Relaxed crystal structures

Ga5Ge3 (P6/mmm), relaxed in r2SCAN:
{"group": "P6/mmm", "cell": {"a": 5.656, "c": 5.3}, "sites": [["Ga", "1a", 0, 0, 0], ["Ga", "1b", 0, 0, 0.5], ["Ga", "3f", 0.5, 0, 0], ["Ge", "3g", 0.5, 0, 0.5]]}

Ga5Ge3 (Cmcm), relaxed in r2SCAN:
{"group": "Cmcm", "cell": {"a": 4.014, "b": 40.829, "c": 3.922}, "sites": [["Ge", "4c", 0, 0.0178, 0.25], ["Ge", "4c", 0, 0.5527, 0.25], ["Ge", "4c", 0, 0.4102, 0.25], ["Ga", "4c", 0, 0.8711, 0.25], ["Ga", "4c", 0, 0.6433, 0.25], ["Ga", "4c", 0, 0.1861, 0.25], ["Ga", "4c", 0, 0.302, 0.25], ["Ga", "4c", 0, 0.7568, 0.25]]}

Ga5Ge3 (C2), relaxed in r2SCAN:
{"group": "C2", "cell": {"a": 13.641, "b": 7.825, "c": 31.624, "beta": 90.14}, "sites": [["Ge", "4c", -0.001, 0.005, 0.0387], ["Ge", "4c", 0.0011, 0.5089, 0.0387], ["Ge", "4c", 0.2506, 0.2656, 0.0397], ["Ge", "4c", 0.2493, 0.7677, 0.0381], ["Ge", "4c", 0.1647, 0.0164, 0.0665], ["Ge", "4c", 0.1675, 0.5178, 0.0664], ["Ge", "4c", 0.417, 0.2548, 0.0676], ["Ge", "4c", 0.4164, 0.758, 0.0647], ["Ge", "4c", 0.1624, 0.018, 0.144], ["Ge", "4c", 0.1659, 0.5297, 0.1439], ["Ge", "4c", 0.4205, 0.2486, 0.1454], ["Ge", "4c", 0.4173, 0.7539, 0.1421], ["Ge", "4c", 0.3295, -0.0013, 0.1695], ["Ge", "4c", 0.3338, 0.5, 0.1688], ["Ga", "4c", 0.5835, 0.2759, 0.1774], ["Ge", "4c", 0.5837, 0.7762, 0.1702], ["Ga", "4c", 0.5856, 0.2251, 0.2563], ["Ga", "4c", 0.9283, 0.2384, 0.2691], ["Ga", "4c", 0.2358, 0.237, 0.2672], ["Ga", "4c", 0.5803, 0.9011, 0.2436], ["Ga", "4c", 0.8657, 0.961, 0.2456], ["Ga", "4c", 0.2883, 0.9506, 0.2455], ["Ga", "4c", 0.5814, 0.4064, 0.3303], ["Ga", "4c", 0.9131, 0.43, 0.3372], ["Ga", "4c", 0.2494, 0.4243, 0.3371], ["Ga", "4c", 0.5834, 0.7223, 0.3181], ["Ga", "4c", 0.9189, 0.73, 0.3054], ["Ga", "4c", 0.2473, 0.7267, 0.3073], ["Ga", "4c", 0.5825, 0.2299, 0.4039], ["Ga", "4c", 0.9154, 0.224, 0.406], ["Ga", "4c", 0.2503, 0.2243, 0.4065], ["Ga", "4c", 0.5815, 0.9182, 0.385], ["Ga", "4c", 0.9165, 0.9156, 0.3805], ["Ga", "4c", 0.2476, 0.9156, 0.3812], ["Ga", "4c", 0.5829, 0.4145, 0.4755], ["Ga", "4c", 0.9165, 0.4182, 0.4757], ["Ga", "4c", 0.2499, 0.4174, 0.4765], ["Ga", "4c", 0.5828, 0.7262, 0.4542], ["Ga", "4c", 0.916, 0.7281, 0.4525], ["Ga", "4c", 0.2503, 0.7267, 0.4527]]}

Ga5Ge3 (Pm), relaxed in r2SCAN:
{"group": "Pm", "cell": {"a": 7.821, "b": 4.142, "c": 51.529, "beta": 92.18}, "sites": [["Ge", "1a", 0.1286, 0, 0.0145], ["Ge", "1a", 0.6327, 0, 0.0141], ["Ge", "1b", 0.1352, 0.5, 0.0414], ["Ge", "1b", 0.6395, 0.5, 0.0406], ["Ge", "1b", 0.3972, 0.5, 0.0688], ["Ge", "1b", 0.8915, 0.5, 0.0699], ["Ge", "1a", 0.4052, 0, 0.0953], ["Ge", "1a", 0.8968, 0, 0.0967], ["Ge", "1a", 0.1619, 0, 0.123], ["Ge", "1a", 0.6536, 0, 0.1257], ["Ge", "1b", 0.17, 0.5, 0.1491], ["Ge", "1b", 0.6585, 0.5, 0.153], ["Ge", "1b", 0.4113, 0.5, 0.1813], ["Ge", "1b", 0.9297, 0.5, 0.1776], ["Ge", "1a", -0.0005, 0, 0.2025], ["Ge", "1a", 0.8737, 0, 0.9855], ["Ge", "1a", 0.3734, 0, 0.9864], ["Ge", "1b", 0.8661, 0.5, 0.9587], ["Ge", "1b", 0.3676, 0.5, 0.9599], ["Ge", "1b", 0.6059, 0.5, 0.9306], ["Ge", "1b", 0.1134, 0.5, 0.9312], ["Ge", "1a", 0.598, 0, 0.9037], ["Ge", "1a", 0.1078, 0, 0.9047], ["Ge", "1a", 0.8498, 0, 0.8773], ["Ge", "1a", 0.3413, 0, 0.8745], ["Ge", "1b", 0.8448, 0.5, 0.8511], ["Ge", "1b", 0.3322, 0.5, 0.8472], ["Ge", "1b", 0.5909, 0.5, 0.8226], ["Ge", "1b", 0.0703, 0.5, 0.819], ["Ge", "1a", 0.6484, 0, 0.7976], ["Ga", "1a", 0.3262, 0, 0.2056], ["Ga", "1a", 0.9735, 0, 0.7947], ["Ga", "1a", 0.833, 0, 0.2422], ["Ga", "1b", 0.3155, 0.5, 0.2424], ["Ga", "1a", 0.5238, 0, 0.251], ["Ga", "1b", 0.0088, 0.5, 0.2554], ["Ga", "1a", 0.0407, 0, 0.2876], ["Ga", "1b", 0.5503, 0.5, 0.2851], ["Ga", "1a", 0.3549, 0, 0.2985], ["Ga", "1b", 0.8554, 0.5, 0.3022], ["Ga", "1a", 0.865, 0, 0.334], ["Ga", "1b", 0.3619, 0.5, 0.3311], ["Ga", "1a", 0.5578, 0, 0.3456], ["Ga", "1b", 0.0618, 0.5, 0.3471], ["Ga", "1a", 0.068, 0, 0.3793], ["Ga", "1b", 0.5672, 0.5, 0.3779], ["Ga", "1a", 0.3799, 0, 0.3921], ["Ga", "1b", 0.8772, 0.5, 0.3927], ["Ga", "1a", 0.8872, 0, 0.4248], ["Ga", "1b", 0.3857, 0.5, 0.4241], ["Ga", "1a", 0.5827, 0, 0.438], ["Ga", "1b", 0.0831, 0.5, 0.4386], ["Ga", "1a", 0.092, 0, 0.4704], ["Ga", "1b", 0.5924, 0.5, 0.4701], ["Ga", "1a", 0.4032, 0, 0.4839], ["Ga", "1b", 0.9024, 0.5, 0.4845], ["Ga", "1a", 0.9114, 0, 0.5163], ["Ga", "1b", 0.4103, 0.5, 0.5157], ["Ga", "1a", 0.607, 0, 0.5298], ["Ga", "1b", 0.1075, 0.5, 0.5301], ["Ga", "1a", 0.114, 0, 0.5622], ["Ga", "1b", 0.6141, 0.5, 0.5616], ["Ga", "1a", 0.4251, 0, 0.5754], ["Ga", "1b", 0.924, 0.5, 0.5761], ["Ga", "1a", 0.9343, 0, 0.6082], ["Ga", "1b", 0.4313, 0.5, 0.6075], ["Ga", "1a", 0.6288, 0, 0.6209], ["Ga", "1b", 0.1287, 0.5, 0.6223], ["Ga", "1a", 0.1355, 0, 0.6547], ["Ga", "1b", 0.6387, 0.5, 0.6531], ["Ga", "1a", 0.4485, 0, 0.6662], ["Ga", "1b", 0.9469, 0.5, 0.6691], ["Ga", "1a", 0.9561, 0, 0.7017], ["Ga", "1b", 0.4548, 0.5, 0.698], ["Ga", "1a", 0.6474, 0, 0.7126], ["Ga", "1b", 0.1583, 0.5, 0.7151], ["Ga", "1a", 0.1487, 0, 0.7493], ["Ga", "1b", 0.6318, 0.5, 0.7447], ["Ga", "1a", 0.4623, 0, 0.7579], ["Ga", "1b", 0.9449, 0.5, 0.7578]]}

Ga5Ge3 (P-1), relaxed in r2SCAN:
{"group": "P-1", "cell": {"a": 7.808, "b": 4.218, "c": 50.646, "alpha": 89.47, "beta": 91.33, "gamma": 89.94}, "sites": [["Ge", "2i", 0.1259, -0.0014, 0.0148], ["Ge", "2i", 0.6284, -0.0017, 0.0141], ["Ge", "2i", 0.1304, 0.4954, 0.0417], ["Ge", "2i", 0.6321, 0.4953, 0.0406], ["Ge", "2i", 0.389, 0.4913, 0.0699], ["Ge", "2i", 0.882, 0.4937, 0.0702], ["Ge", "2i", 0.3944, -0.0122, 0.0967], ["Ge", "2i", 0.8848, -0.0091, 0.0969], ["Ge", "2i", 0.1441, -0.0141, 0.1242], ["Ge", "2i", 0.6437, -0.0138, 0.1271], ["Ge", "2i", 0.15, 0.4824, 0.1504], ["Ge", "2i", 0.6454, 0.4826, 0.1545], ["Ge", "2i", 0.3924, 0.4961, 0.1819], ["Ge", "2i", 0.9116, 0.4779, 0.181], ["Ge", "2i", -0.0094, 0.9692, 0.2063], ["Ga", "2i", 0.3165, -0.0077, 0.206], ["Ga", "2i", 0.8203, 0.0998, 0.2472], ["Ga", "2i", 0.5143, 0.9647, 0.25], ["Ga", "2i", 0.0177, 0.5789, 0.2521], ["Ga", "2i", 0.3278, 0.466, 0.2466], ["Ga", "2i", 0.33, 0.1148, 0.2937], ["Ga", "2i", 0.0274, 0.9398, 0.2951], ["Ga", "2i", 0.5255, 0.6108, 0.295], ["Ga", "2i", 0.8282, 0.4373, 0.2939], ["Ga", "2i", 0.8462, 0.1002, 0.3388], ["Ga", "2i", 0.5409, 0.9363, 0.3411], ["Ga", "2i", 0.0412, 0.6001, 0.3413], ["Ga", "2i", 0.3464, 0.4365, 0.3386], ["Ga", "2i", 0.3632, 0.0999, 0.3843], ["Ga", "2i", 0.0586, 0.928, 0.3866], ["Ga", "2i", 0.5585, 0.6002, 0.387], ["Ga", "2i", 0.863, 0.4288, 0.3845], ["Ga", "2i", 0.8796, 0.0913, 0.4297], ["Ga", "2i", 0.5742, 0.9241, 0.4328], ["Ga", "2i", 0.074, 0.5921, 0.4329], ["Ga", "2i", 0.3788, 0.4247, 0.4298], ["Ga", "2i", 0.3946, 0.0878, 0.4755], ["Ga", "2i", 0.0898, 0.9176, 0.4786], ["Ga", "2i", 0.5902, 0.5878, 0.4787], ["Ga", "2i", 0.8945, 0.4176, 0.4756]]}

Ga5Ge3 (P-43m), relaxed in r2SCAN:
{"group": "P-43m", "cell": {"a": 5.764}, "sites": [["Ga", "1a", 0, 0, 0], ["Ge", "3c", 0, 0.5, 0.5], ["Ga", "4e", 0.2702, 0.2702, 0.2702]]}

Ga5Ge3 (C2/m), relaxed in r2SCAN:
{"group": "C2/m", "cell": {"a": 7.376, "b": 4.15, "c": 109.251, "beta": 91.69}, "sites": [["Ge", "4i", 0.1672, 0, 0.0035], ["Ge", "4i", 0.1761, 0, 0.0261], ["Ge", "4i", 0.5106, 0, 0.033], ["Ge", "4i", 0.5195, 0, 0.0556], ["Ge", "4i", 0.854, 0, 0.0625], ["Ge", "4i", 0.8629, 0, 0.0851], ["Ge", "4i", 0.1974, 0, 0.092], ["Ge", "4i", 0.2063, 0, 0.1146], ["Ge", "4i", 0.5408, 0, 0.1216], ["Ge", "4i", 0.5498, 0, 0.1442], ["Ge", "4i", 0.8843, 0, 0.1511], ["Ge", "4i", 0.8932, 0, 0.1737], ["Ge", "4i", 0.2277, 0, 0.1806], ["Ge", "4i", 0.2391, 0, 0.2033], ["Ge", "4i", 0.5743, 0, 0.2104], ["Ga", "4i", 0.5219, 0, 0.2328], ["Ga", "4i", 0.2039, 0, 0.2395], ["Ga", "4i", 0.7408, 0, 0.2545], ["Ga", "4i", 0.0566, 0, 0.2622], ["Ga", "4i", 0.5555, 0, 0.2768], ["Ga", "4i", 0.2481, 0, 0.2842], ["Ga", "4i", 0.7565, 0, 0.2987], ["Ga", "4i", 0.0709, 0, 0.3061], ["Ga", "4i", 0.5788, 0, 0.3206], ["Ga", "4i", 0.2708, 0, 0.328], ["Ga", "4i", 0.7772, 0, 0.3425], ["Ga", "4i", 0.0919, 0, 0.3499], ["Ga", "4i", 0.5972, 0, 0.3645], ["Ga", "4i", 0.289, 0, 0.3719], ["Ga", "4i", 0.7957, 0, 0.3864], ["Ga", "4i", 0.1104, 0, 0.3938], ["Ga", "4i", 0.6169, 0, 0.4084], ["Ga", "4i", 0.3083, 0, 0.4157], ["Ga", "4i", 0.8145, 0, 0.4303], ["Ga", "4i", 0.1294, 0, 0.4377], ["Ga", "4i", 0.6355, 0, 0.4523], ["Ga", "4i", 0.327, 0, 0.4597], ["Ga", "4i", 0.8334, 0, 0.4743], ["Ga", "4i", 0.1484, 0, 0.4817], ["Ga", "4i", 0.6543, 0, 0.4963]]}

Ga5Ge3 (C2/m), relaxed in r2SCAN:
{"group": "C2/m", "cell": {"a": 48.78, "b": 4.059, "c": 7.017, "beta": 98.57}, "sites": [["Ga", "4i", 0.0117, 0, 0.3563], ["Ga", "4i", 0.0655, 0, 0.5235], ["Ga", "4i", 0.0911, 0, 0.8855], ["Ga", "4i", 0.1046, 0, 0.3318], ["Ga", "4i", 0.1556, 0, 0.5145], ["Ga", "4i", 0.3617, 0, 0.6995], ["Ga", "4i", 0.4166, 0, 0.8852], ["Ga", "4i", 0.4433, 0, 0.2501], ["Ga", "4i", 0.4572, 0, 0.7076], ["Ga", "4i", 0.4901, 0, 0.153], ["Ge", "4i", 0.1397, 0, 0.8283], ["Ge", "4i", 0.2064, 0, 0.5357], ["Ge", "4i", 0.225, 0, 0.2255], ["Ge", "4i", 0.276, 0, 0.2811], ["Ge", "4i", 0.2912, 0, 0.9597], ["Ge", "4i", 0.3418, 0, 1.001]]}

Ga5Ge3 (P2/m), no spin, relaxed in r2SCAN:
{"group": "P2/m", "cell": {"a": 7.006, "b": 4.058, "c": 48.246, "beta": 90.39}, "sites": [["Ga", "2n", 0.8384, 0.5, 0.0104], ["Ga", "2m", 0.3429, 0, 0.0112], ["Ga", "2n", 0.2476, 0.5, 0.0424], ["Ga", "2n", 0.6885, 0.5, 0.0568], ["Ga", "2m", 0.4572, 0, 0.0651], ["Ga", "2n", 0.0304, 0.5, 0.0829], ["Ga", "2m", 0.7991, 0, 0.0915], ["Ga", "2m", 0.2389, 0, 0.1056], ["Ga", "2n", 0.1477, 0.5, 0.1368], ["Ga", "2m", 0.3292, 0, 0.1582], ["Ga", "2m", 0.6539, 0, 0.1382], ["Ga", "2n", 0.8363, 0.5, 0.1599], ["Ga", "2m", 0.7398, 0, 0.191], ["Ga", "2m", 0.1834, 0, 0.2049], ["Ga", "2n", 0.948, 0.5, 0.2136], ["Ga", "2m", 0.5227, 0, 0.2316], ["Ga", "2n", 0.2855, 0.5, 0.2393], ["Ga", "2n", 0.7189, 0.5, 0.253], ["Ga", "2m", 0.6543, 0, 0.2866], ["Ga", "2n", 0.8513, 0.5, 0.304], ["Ge", "2n", 0.1806, 0.5, 0.288], ["Ge", "2m", 0.3331, 0, 0.3064], ["Ge", "2n", 0.8243, 0.5, 0.355], ["Ge", "2m", 0.3263, 0, 0.3569], ["Ge", "2n", 0.4943, 0.5, 0.3731], ["Ge", "2m", 0.9908, 0, 0.3725], ["Ge", "2n", 0.498, 0.5, 0.4241], ["Ge", "2m", 0.9955, 0, 0.4236], ["Ge", "2m", 0.6643, 0, 0.4409], ["Ge", "2n", 0.1634, 0.5, 0.4403], ["Ge", "2m", 0.6669, 0, 0.4919], ["Ge", "2n", 0.166, 0.5, 0.4914]]}

Ga5Ge3 (C2/m), no spin, relaxed in r2SCAN:
{"group": "C2/m", "cell": {"a": 7.159, "b": 4.047, "c": 116.824, "beta": 90.89}, "sites": [["Ga", "4i", 0.8512, 0, 0.0055], ["Ga", "4i", 0.2415, 0, 0.0176], ["Ga", "4i", 0.944, 0, 0.0286], ["Ga", "4i", 0.3336, 0, 0.0406], ["Ga", "4i", 0.0361, 0, 0.0516], ["Ga", "4i", 0.4282, 0, 0.0638], ["Ga", "4i", 0.1299, 0, 0.0747], ["Ga", "4i", 0.5214, 0, 0.0868], ["Ga", "4i", 0.2234, 0, 0.0978], ["Ga", "4i", 0.6126, 0, 0.1099], ["Ga", "4i", 0.3141, 0, 0.1208], ["Ga", "4i", 0.7083, 0, 0.133], ["Ga", "4i", 0.4095, 0, 0.1439], ["Ga", "4i", 0.801, 0, 0.1561], ["Ga", "4i", 0.5028, 0, 0.1669], ["Ga", "4i", 0.899, 0, 0.1793], ["Ga", "4i", 0.5996, 0, 0.19], ["Ga", "4i", 0.9929, 0, 0.2022], ["Ga", "4i", 0.6939, 0, 0.2131], ["Ga", "4i", 0.0829, 0, 0.2253], ["Ga", "4i", 0.7835, 0, 0.2358], ["Ga", "4i", 0.2104, 0, 0.2487], ["Ga", "4i", 0.9057, 0, 0.2588], ["Ga", "4i", 0.2815, 0, 0.2715], ["Ga", "4i", 0.9657, 0, 0.2806], ["Ge", "4i", 0.9302, 0, 0.3014], ["Ge", "4i", 0.6006, 0, 0.3082], ["Ge", "4i", 0.6092, 0, 0.3294], ["Ge", "4i", 0.2794, 0, 0.3361], ["Ge", "4i", 0.285, 0, 0.3572], ["Ge", "4i", 0.9551, 0, 0.364], ["Ge", "4i", 0.9609, 0, 0.3851], ["Ge", "4i", 0.6311, 0, 0.3919], ["Ge", "4i", 0.6369, 0, 0.413], ["Ge", "4i", 0.3071, 0, 0.4198], ["Ge", "4i", 0.3129, 0, 0.4409], ["Ge", "4i", 0.9831, 0, 0.4477], ["Ge", "4i", 0.9889, 0, 0.4687], ["Ge", "4i", 0.6591, 0, 0.4755], ["Ge", "4i", 0.6649, 0, 0.4966]]}
